Relaxed crystal structures

LaZnH (P4/mmm), relaxed in r2SCAN:
{"group": "P4/mmm", "cell": {"a": 3.628, "c": 4.042}, "sites": [["La", "1a", 0, 0, 0], ["Zn", "1d", 0.5, 0.5, 0.5], ["H", "1c", 0.5, 0.5, 0]]}

LaInH (P4/mmm), relaxed in r2SCAN:
{"group": "P4/mmm", "cell": {"a": 3.492, "c": 5.028}, "sites": [["La", "1a", 0, 0, 0], ["In", "1d", 0.5, 0.5, 0.5], ["H", "1c", 0.5, 0.5, 0]]}

PrZn (Pm-3m), relaxed in r2SCAN:
{"group": "Pm-3m", "cell": {"a": 3.7}, "sites": [["Pr", "1a", 0, 0, 0], ["Zn", "1b", 0.5, 0.5, 0.5]]}

PrZnH (P4/mmm), relaxed in r2SCAN:
{"group": "P4/mmm", "cell": {"a": 3.574, "c": 3.988}, "sites": [["Pr", "1a", 0, 0, 0], ["Zn", "1d", 0.5, 0.5, 0.5], ["H", "1c", 0.5, 0.5, 0]]}

HoIn (Pm-3m), relaxed in r2SCAN:
{"group": "Pm-3m", "cell": {"a": 3.723}, "sites": [["Ho", "1a", 0, 0, 0], ["In", "1b", 0.5, 0.5, 0.5]]}

HoInH (P4/mmm), relaxed in r2SCAN:
{"group": "P4/mmm", "cell": {"a": 3.192, "c": 5.203}, "sites": [["Ho", "1a", 0, 0, 0], ["In", "1d", 0.5, 0.5, 0.5], ["H", "1c", 0.5, 0.5, 0]]}

LaCu (Pm-3m), relaxed in r2SCAN:
{"group": "Pm-3m", "cell": {"a": 3.647}, "sites": [["La", "1a", 0, 0, 0], ["Cu", "1b", 0.5, 0.5, 0.5]]}

LaCuH (P4/mmm), relaxed in r2SCAN:
{"group": "P4/mmm", "cell": {"a": 3.61, "c": 3.823}, "sites": [["La", "1a", 0, 0, 0], ["Cu", "1d", 0.5, 0.5, 0.5], ["H", "1c", 0.5, 0.5, 0]]}
